Relaxed structures: amorphous Ge48Sn13Te23Se16

A learned potential made each cell by melting and quenching, and DFT then relaxed it at 0 K.

A cell of the glass, with its volume free (48 Ge, 16 Se, 13 Sn and 23 Te atoms), relaxed in r2SCAN+rVV10:
100
Lattice="14.0698 0 0 0 14.0698 0 0 0 14.0698" pbc="T T T"
Sn 4.433 5.37 0.106
Sn 6.733 12.775 0.132
Ge 11.04 9.488 0.208
Ge 11.728 2.827 0.344
Te 6.168 9.835 0.429
Ge 10.948 13.361 0.367
Se 9.544 1.765 0.7
Te 12.831 7.593 0.76
Sn 3.272 10.23 1.212
Te 4.741 2.092 1.467
Se 9.461 5.79 1.597
Se 9.104 12.154 1.555
Te 1.213 4.586 1.719
Te 1.791 13.645 1.705
Ge 9.16 9.686 1.797
Ge 4.613 13.529 1.931
Sn 0.283 9.942 1.977
Sn 6.049 7.118 2.22
Ge 12.913 3.841 2.316
Ge 11.618 6.053 2.634
Ge 11.9 13.84 2.722
Ge 12.75 11.587 3.414
Se 6.593 4.248 3.538
Te 3.568 7.465 3.599
Ge 1.582 1.177 3.737
Ge 13.246 1.79 3.688
Ge 10.776 10.098 3.668
Se 8.118 0.88 3.828
Ge 3.425 2.912 3.805
Ge 8.597 5.434 3.801
Ge 5.857 13.851 4.25
Te 0.191 7.91 4.296
Ge 11.603 7.867 4.429
Te 6.713 11.265 4.36
Ge 10.054 13.549 4.355
Te 7.771 7.833 4.512
Se 10.197 3.9 4.739
Ge 3.558 10.043 4.808
Ge 9.348 11.342 5.278
Ge 5.01 1.835 5.541
Ge 13.787 11.836 5.605
Ge 1.256 13.758 5.659
Ge 1.151 9.82 5.881
Sn 5.291 6.526 5.958
Ge 12.75 2.249 6.089
Ge 6.503 3.789 6.096
Ge 10.938 0.589 6.412
Sn 8.509 1.875 6.4
Te 2.631 4.623 6.505
Ge 11.661 4.46 6.684
Ge 11.474 7.009 6.717
Te 3.279 12.684 6.85
Te 4.482 9.092 7.156
Sn 7.456 10.436 7.182
Ge 0.548 1.292 7.372
Ge 12.259 12.684 7.397
Se 9.209 7.115 7.522
Ge 4.246 0.933 7.684
Te 7.958 13.307 7.842
Ge 2.037 6.583 8.238
Ge 1.063 8.889 8.161
Ge 2.454 2.581 8.297
Ge 12.689 8.381 8.424
Te 11.098 10.547 8.444
Se 10.402 3.714 8.608
Se 6.031 6.799 9.02
Te 0.056 5.163 9.304
Te 13.816 13.713 9.299
Ge 5.942 14.053 9.301
Ge 9.806 5.901 9.526
Se 6.741 3.162 9.572
Te 5.032 11.623 9.931
Ge 3.795 6.641 10.019
Ge 7.433 5.321 10.3
Sn 1.905 10.517 10.334
Ge 7.568 10.329 10.382
Ge 1.403 3.125 10.54
Ge 11.819 7.24 10.53
Se 9.937 1.149 10.938
Sn 12.486 2.254 10.865
Ge 12.326 10.942 11.193
Te 3.686 4.421 11.413
Ge 3.716 8.652 11.436
Te 3.581 0.844 11.627
Sn 6.519 1.383 11.55
Se 0.074 9.06 11.66
Te 10.248 9.145 11.709
Se 8.12 12.313 11.822
Ge 10.485 13.024 11.898
Ge 6.173 8.839 12.013
Sn 13.947 6.302 12.125
Te 11.229 4.568 12.535
Ge 4.443 12.563 12.493
Ge 8.889 2.788 12.608
Te 7.003 6.302 12.761
Se 2.335 11.594 13.119
Se 13.133 1.178 13.371
Te 2.771 7.725 13.71
Se 12.582 11.323 13.978
Sn 2.017 2.102 14.066

A cell of the glass, with its volume free (48 Ge, 16 Se, 13 Sn and 23 Te atoms), relaxed in r2SCAN+rVV10:
100
Lattice="14.1387 0 0 0 14.1387 0 0 0 14.1387" pbc="T T T"
Te 8.519 1.017 0.01
Sn 12.104 7.261 0.167
Ge 2.016 2.247 0.514
Ge 0.411 4.124 0.648
Ge 4.324 3.079 0.749
Ge 6.104 6.673 0.812
Ge 2.06 5.925 0.922
Ge 3.779 10.102 0.966
Sn 10.426 12.97 1.219
Se 10.689 4.708 1.292
Te 10.34 9.416 1.34
Ge 1.543 0.043 1.522
Ge 8.342 3.343 1.786
Ge 4.245 5.288 1.82
Ge 1.112 7.959 1.907
Se 11.797 1.246 1.975
Te 6.21 10.464 2.032
Te 5.817 1.675 2.394
Se 13.078 7.186 2.705
Ge 13.642 -0.001 2.874
Sn 12.923 4.323 2.858
Ge 2.071 10.195 2.894
Te 12.936 11.586 2.947
Ge 7 7.508 2.995
Te 3.292 13.108 3.103
Sn 7.643 12.615 3.451
Se 7.759 5.229 3.592
Ge 9.126 8.704 3.564
Ge 9.681 1.651 3.679
Ge 4.471 5.159 4.29
Ge 5.38 2.85 4.741
Te 0.404 1.319 4.939
Se 10.542 7.305 4.922
Ge 5.346 7.421 4.873
Ge 1.141 7.507 4.902
Se 8.898 10.651 4.894
Te 3.359 9.228 5.151
Te 11.064 2.975 5.531
Te 2.102 5.008 5.541
Ge 12.249 11.349 5.492
Sn 10.618 13.57 5.455
Ge 2.357 13.659 5.62
Se 7.542 2.299 5.652
Te 5.72 12.719 5.702
Sn 8.87 4.892 6.141
Ge 11.753 8.979 6.239
Se 7.081 7.654 6.578
Se 0.223 11.97 6.582
Te 3.849 1.898 6.668
Ge 12.978 14.132 7.003
Te 13.75 7.576 7.185
Sn 6.616 0.614 7.624
Ge 3.985 4.672 7.599
Sn 5.909 10.485 7.603
Se 9.253 13.333 7.69
Ge 10.3 9.603 8.179
Te 3.361 7.479 8.438
Ge 8.41 11.177 8.598
Te 14.136 2.022 8.664
Se 10.724 5.503 8.765
Ge 7.086 6.804 8.837
Sn 2.329 14.002 8.838
Se 6.988 4.4 8.857
Ge 9.473 7.496 9.217
Sn 1.405 9.63 9.364
Sn 12.483 12.915 9.461
Te 4.939 12.36 9.734
Te 2.661 3.897 9.923
Te 9.666 1.832 10.014
Ge 9.068 4.303 10.054
Ge 5.104 7.054 10.273
Te 11.794 10.249 10.299
Se 0.827 12.425 10.44
Ge 3.55 1.461 10.686
Ge 9.567 12.112 10.764
Se 13.516 6.182 11.035
Ge 3.508 10.554 11.016
Ge 13.902 2.001 11.349
Sn 6.161 0.864 11.397
Ge 4.315 5.098 11.649
Ge 1.053 7.849 11.611
Se 5.507 9.071 11.64
Ge 12.156 0.259 11.718
Te 9.755 7.783 11.811
Ge 9.133 5.282 12.308
Ge 1.854 1.254 12.407
Ge 10.396 1.747 12.548
Ge 13.517 4.242 12.476
Ge 5.696 3.324 12.795
Ge 2.802 6.613 12.851
Se 8.607 11.743 12.953
Ge 11.123 4.061 13.117
Ge 3.385 11.705 13.231
Te 12.764 12.516 13.422
Ge 1.395 13.164 13.411
Ge 4.487 8.131 13.739
Te 5.177 13.506 13.697
Te 0.26 9.245 13.783
Sn 7.866 9.349 13.874
Ge 7.352 4.749 13.954

A cell of the glass, with its volume free (48 Ge, 16 Se, 13 Sn and 23 Te atoms), relaxed in r2SCAN+rVV10:
100
Lattice="14.1817 0 0 0 14.1817 0 0 0 14.1817" pbc="T T T"
Se 2.345 13.324 0.039
Ge 3.723 11.252 0.07
Se 8.415 13.945 0.217
Sn 9.99 2.787 0.298
Ge 2.51 7.326 0.341
Ge 13.772 10.478 0.32
Ge 9.827 11.955 0.491
Ge 12.753 3.312 0.845
Se 6.762 9.063 1.008
Sn 13.66 13.207 1.22
Ge 11.155 7.152 1.394
Sn 8.376 6.661 1.619
Ge 13 5.515 1.833
Ge 8.457 10.516 1.942
Ge 0.711 7.083 2.043
Te 4.122 1.314 2.215
Te 5.426 5.361 2.19
Sn 2.231 3.684 2.308
Te 14.1 1.792 2.536
Ge 3.777 7.479 2.532
Ge 13.929 9.321 2.546
Ge 4.636 11.713 2.45
Se 11.204 12.462 2.483
Ge 8.004 0.187 2.554
Se 9.483 4.233 2.734
Ge 7.031 12.159 3.038
Ge 10.435 0.62 3.087
Ge 11.747 8.532 3.348
Ge 7.261 3.888 3.574
Ge 6.353 1.6 3.68
Ge 3.376 13.457 3.809
Ge 9.877 9.997 3.906
Se 1.097 12.739 4.036
Se 2.007 6.785 4.135
Te 4.227 9.673 4.104
Te 12.714 4.605 4.307
Te 8.076 8.043 4.452
Sn 1.366 10.105 4.501
Ge 1.2 4.083 5.178
Ge 11.817 6.898 5.202
Se 6.838 11.679 5.393
Se 10.03 14.147 5.446
Ge 7.648 4.8 5.88
Sn 7.013 0.214 6.06
Te 4.156 2.938 6.144
Te 5.27 6.004 6.112
Ge 9.495 6.51 6.061
Sn 9.532 11.534 6.174
Te 3.933 0.011 6.324
Te 0.036 1.744 6.338
Ge 11.332 2.032 6.602
Ge 0.437 9.463 6.995
Te 12.776 11.335 7.024
Ge 13.387 7.283 7.054
Ge 0.798 5.401 7.335
Te 8.208 2.792 7.498
Se 11.632 4.336 8.025
Te 4.362 10.254 8.295
Sn 0.967 13.338 8.291
Ge 9.581 7.369 8.437
Ge 13.87 3.442 8.48
Se 8.757 9.579 8.49
Ge 4.766 5.955 8.686
Ge 4.535 3.457 8.786
Ge 2.388 6.564 8.768
Ge 2.082 9.01 8.889
Te 11.164 0.6 9.017
Te 6.564 13.682 8.963
Te 12.084 7.601 9.376
Sn 11.171 10.519 9.426
Ge 6.498 2.079 9.498
Ge 6.126 7.888 9.539
Ge 13.649 1.178 9.61
Te 8.055 5.831 9.974
Se 2.589 3.113 10.119
Sn 10.081 3.334 10.094
Te 3.377 13.939 10.307
Ge 4.03 11.363 10.687
Te 0.055 11.788 10.937
Ge 2.227 5.404 10.957
Ge 2.01 10.026 11.214
Te 9.132 12.239 11.158
Ge 7.966 1.987 11.561
Se 14.107 5.187 11.635
Se 5.114 8.057 11.797
Ge 13.822 1.221 12.06
Ge 1.451 13.743 12.061
Sn 6.834 13.718 12.055
Sn 7.522 9.16 12.554
Ge 5.674 11.325 12.555
Te 10.727 5.043 12.69
Ge 11.324 11.834 12.659
Ge 8.23 5.974 12.826
Sn 4.049 5.543 13.012
Ge 0.189 3.364 13.176
Se 12.031 0.181 13.316
Te 6.892 3.612 13.309
Te 11.916 8.748 13.582
Ge 1.865 9.582 13.717
Se 2.5 3.188 13.773

A cell of the glass, with its volume free (48 Ge, 16 Se, 13 Sn and 23 Te atoms), relaxed in r2SCAN+rVV10:
100
Lattice="14.0406 0 0 0 14.0406 0 0 0 14.0406" pbc="T T T"
Se 11.317 1.439 0.159
Ge 1.89 13.183 0.16
Ge 6.068 4.28 0.26
Ge 3.697 3.571 0.366
Se 5.179 8.196 0.749
Ge 4.709 10.585 0.722
Se 8.678 9.945 0.773
Te 13.758 9.976 1.167
Se 5.473 0.469 1.368
Sn 11.072 12.685 1.391
Te 0.291 5.656 1.495
Ge 9.72 2.528 1.723
Sn 6.881 11.879 1.679
Sn 13.506 1.791 1.799
Te 9.38 6.149 2.285
Ge 6.699 5.559 2.377
Ge 1.133 12.203 2.491
Ge 9.256 8.83 2.812
Te 8.975 0.149 2.906
Te 3.331 4.364 2.856
Se 3.624 10.693 2.908
Sn 1.234 8.156 2.96
Se 12.975 13.496 3.079
Se 7.22 3.491 3.628
Te 11.242 10.452 3.618
Ge 4.699 0.468 3.684
Te 2.057 0.761 3.761
Te 12.048 3.072 4.02
Sn 5.092 7.216 4.011
Ge 4.96 2.866 4.25
Te 12.879 7.248 4.407
Sn 0.363 4.747 4.568
Te 7.382 9.182 4.649
Sn 5.44 11.946 4.614
Sn 9.861 1.531 5.379
Te 0.559 10.726 5.79
Ge 9.78 11.058 5.785
Se 2.747 7.237 5.859
Ge 7.822 3.99 6.245
Te 9.961 5.716 6.163
Se 6.146 5.905 6.348
Ge 2.147 1.251 6.4
Ge 3.99 3.059 6.538
Ge 3.022 9.834 6.468
Te 11.362 13.25 6.452
Ge 13.334 8.606 6.627
Se 7.447 13.24 6.741
Te 3.539 13.02 6.843
Ge 8.002 7.594 6.966
Ge 2.867 5.238 7.197
Te 11.013 9.35 7.566
Ge 14.035 0.666 7.838
Te 0.369 4.699 7.753
Ge 5.67 13.981 8.14
Te 11.665 2.675 8.167
Ge 5.591 2.403 8.312
Te 5.639 9.446 8.539
Ge 14.004 7.155 8.571
Sn 9.443 13.686 8.561
Ge 10.311 4.941 8.722
Ge 7.84 3.684 8.916
Ge 3.049 9.726 8.999
Se 3.848 6.076 9.274
Te 9.045 11.079 9.65
Ge 11.958 6.567 9.912
Ge 2.014 7.687 9.948
Te 1.494 1.786 9.961
Sn 0.748 12.879 10.052
Ge 8.809 1.752 10.217
Ge 4.142 2.4 10.248
Se 11.736 13.577 10.233
Ge 5.196 12.866 10.347
Se 8.318 7.558 10.398
Ge 3.106 11.629 10.572
Ge 11.317 1.916 10.764
Ge 7.501 5.27 10.788
Ge 6.336 8.965 11.006
Te 13.678 9.959 10.953
Ge 3.528 4.523 11.178
Ge 11.18 8.569 11.233
Ge 6.986 11.411 11.247
Se 13.343 5.355 11.531
Ge 4.938 0.75 11.853
Sn 11.012 11.52 12.001
Ge 7.341 1.192 12.145
Ge 5.567 5.452 12.228
Sn 13.707 2.472 12.336
Te 9.446 4.466 12.449
Ge 2.24 7.346 12.428
Ge 4.726 7.712 12.508
Se 0.029 13.513 12.698
Ge 1.805 4.834 13.086
Ge 1.191 9.548 13.086
Ge 2.986 11.242 13.05
Te 8.177 12.902 13.165
Sn 8.638 7.225 13.613
Se 11.35 7.746 13.556
Ge 12.127 5.364 13.786
Ge 7.958 2.753 13.945
Ge 3.609 1.003 13.957

A cell of the glass, with its volume free (48 Ge, 16 Se, 13 Sn and 23 Te atoms), relaxed in r2SCAN+rVV10:
100
Lattice="14.0866 0 0 0 14.0866 0 0 0 14.0866" pbc="T T T"
Ge 7.54 0.697 0.154
Te 7.81 4.901 0.338
Te 1.969 9.713 0.496
Sn 7.072 11.989 0.558
Se 4.299 3.178 0.672
Sn 12.247 11.267 0.759
Te 6.196 8.95 0.904
Ge 13.749 3.708 1.017
Se 4.216 13.12 1.097
Se 1.118 5.928 1.162
Te 11.707 1.623 1.296
Sn 5.289 6.008 1.444
Te 9.75 12.117 1.955
Te 11.972 5.236 2.359
Sn 14.014 13.684 2.434
Se 7.349 1.263 2.512
Se 0.935 2.278 2.543
Sn 2.794 7.51 2.672
Sn 3.816 10.907 2.73
Ge 4.835 1.777 2.852
Ge 9.619 9.561 3.056
Te 13.261 9.824 3.182
Ge 10.686 3.044 3.296
Ge 8.068 3.613 3.325
Se 6.37 11.99 3.392
Te 5.226 3.955 4.255
Te 9.461 6.464 4.325
Ge 7.494 10.095 4.334
Se 6.097 7.95 4.402
Te 2.107 13.004 4.368
Se 11.965 13.904 4.369
Ge 0.663 7.622 4.48
Ge 13.46 5.485 4.556
Ge 11.267 10.181 4.892
Ge 12.261 2.167 5.104
Sn 0.789 3.124 5.199
Sn 4.763 0.037 5.258
Te 2.821 6.08 5.379
Ge 4.005 8.559 5.754
Te 8.089 2.541 5.985
Ge 11.507 6.13 5.959
Ge 7.535 6.84 6.058
Ge 12.242 12.15 6.096
Ge 11.769 8.463 6.726
Ge 7.186 10.751 6.683
Te 4.609 11.517 6.814
Ge 10.597 2.358 6.924
Sn 0.812 12.168 6.95
Te 0.291 8.645 6.958
Se 8.217 12.839 7.017
Ge 6.947 4.686 7.219
Ge 4.403 4.259 7.506
Se 0.044 0.679 7.57
Te 4.281 1.541 7.829
Ge 10.851 4.611 7.789
Ge 7.517 8.576 7.825
Ge 10.47 12.53 7.83
Se 0.566 4.38 8.023
Te 4.993 8.005 8.261
Sn 2.218 6.481 8.714
Ge 10.601 0.731 8.785
Ge 8.744 5.189 8.877
Ge 11.085 8.593 9.129
Ge 3.928 12.749 9.172
Sn 1.793 2.032 9.297
Ge 12.679 4.655 9.404
Ge 8.907 7.548 9.559
Se 13.133 11.331 9.672
Ge 10.697 10.976 9.773
Ge 0.428 13.524 9.92
Te 8.274 1.151 9.972
Se 3.662 4.448 10.079
Te 2.434 10.484 10.077
Ge 12.458 0.725 10.434
Te 6.216 11.888 10.449
Ge 12.413 6.88 10.487
Ge 8.663 3.608 10.721
Ge 5.477 6.059 10.846
Ge 12.813 3.019 11.224
Te 0.755 7.481 11.311
Te 7.733 8.274 11.768
Ge 4.315 10.794 11.821
Se 4.01 0.888 11.949
Ge 6.724 4.249 12.083
Ge 10.614 3.558 12.162
Sn 0.228 10.671 12.219
Sn 9.301 11.207 12.168
Te 11.274 13.625 12.529
Ge 0.697 3.352 12.794
Ge 1.84 5.605 12.95
Te 11.299 6.046 12.868
Se 0.989 13.277 12.938
Ge 4.204 6.4 12.98
Ge 3.341 12.769 13.01
Ge 5.809 2.184 13.137
Se 11.163 9.46 13.135
Ge 4.154 8.856 13.371
Ge 9.839 1.594 13.547
Ge 2.363 1.579 13.897
Ge 9.263 7.653 13.955

A cell of the glass, with its volume free (48 Ge, 16 Se, 13 Sn and 23 Te atoms), relaxed in r2SCAN+rVV10:
100
Lattice="14.1965 0 0 0 14.1965 0 0 0 14.1965" pbc="T T T"
Ge 11.654 4.509 0.059
Ge 6.472 11.465 0.275
Ge 2.686 12.714 0.46
Ge 11.398 0.286 0.552
Ge 13.395 8.072 0.575
Te 8.128 9.408 0.578
Ge 4.154 10.762 0.763
Ge 4.31 0.409 0.921
Se 0.535 2.754 0.905
Ge 12.265 2.533 1.415
Ge 0.43 13.096 1.446
Ge 6.676 0.931 1.503
Te 11.295 6.62 1.602
Ge 0.658 5.086 1.745
Ge 4.371 3.808 2.015
Sn 2.965 7.519 2.218
Ge 7.075 12.858 2.218
Sn 7.164 6.702 2.422
Se 9.427 12.852 2.36
Ge 1.004 1.098 2.651
Ge 13.621 9.367 2.715
Se 11.329 10.103 2.689
Sn 8.149 2.83 2.937
Te 3.566 1.427 3.241
Ge 4.19 10.306 3.225
Se 2.579 5.073 3.303
Ge 13.028 5.492 3.399
Ge 0.57 11.497 3.482
Ge 11.962 3.205 3.8
Se 6.067 4.42 3.763
Se 5.19 8.113 3.777
Te 5.659 12.222 4.348
Ge 10.068 14.035 4.463
Ge 13.512 7.684 4.572
Te 8.981 7.376 4.679
Te 14.007 1.871 4.843
Ge 2.252 10.283 4.864
Ge 7.368 9.871 4.979
Ge 11.522 10.495 5.045
Se 7.916 1.076 5.115
Se 13.153 12.307 5.111
Sn 9.822 4.393 5.296
Te 1.756 7.673 5.654
Te 9.368 11.762 6.03
Ge 11.627 8.246 6.208
Sn 4.989 5.922 6.747
Te 3.936 3.203 6.88
Sn 1.024 4.325 6.878
Se 3.309 11.083 6.852
Ge 9.035 2.357 6.995
Te 11.469 1.234 7.222
Te 11.95 5.17 7.313
Sn 2.27 13.6 7.266
Te 6.572 9.489 7.581
Se 7.516 5.317 7.674
Sn 8.934 7.683 7.691
Sn 11.752 12.568 8.036
Te 6.722 13.734 8.239
Se 0.652 2.059 8.345
Se 12.668 9.131 8.321
Sn 1.354 8.973 8.367
Ge 4.27 8.574 8.967
Ge 4.277 0.007 9.218
Ge 8.056 1.641 9.234
Ge 4.01 2.458 9.436
Ge 12.526 6.914 9.381
Te 0.426 12.639 9.376
Te 0.873 6.166 9.493
Se 4.37 6.166 9.451
Sn 12.24 2.888 9.623
Sn 7.947 11.683 10.036
Ge 6.281 3.155 10.141
Ge 6.796 5.586 10.053
Se 10.436 12.862 10.412
Ge 1.609 2.832 10.491
Ge 10.181 1.108 10.557
Te 9.809 4.722 10.594
Ge 2.488 10.92 10.56
Te 9.39 8.862 10.743
Ge 1.044 0.349 11.28
Te 5.438 9.59 11.252
Ge 4.631 13.779 11.641
Ge 11.269 7.018 11.663
Se 1.584 9.178 12.197
Ge 2.535 12.795 12.242
Sn 7.286 7.451 12.326
Ge 6.825 12.825 12.37
Ge 6.394 2.521 12.496
Se 13.36 4.968 12.641
Ge 9.889 1.301 13.007
Ge 9.685 3.754 13.01
Te 12.37 9.669 12.971
Ge 9.83 10.624 12.989
Te 3.852 2.073 13.064
Te 13.469 13.839 13.149
Ge 3.709 9.013 13.205
Ge 7.627 0.662 13.472
Ge 0.878 6.42 13.747
Te 7.398 4.475 14.037
Te 4.462 6.615 14.048
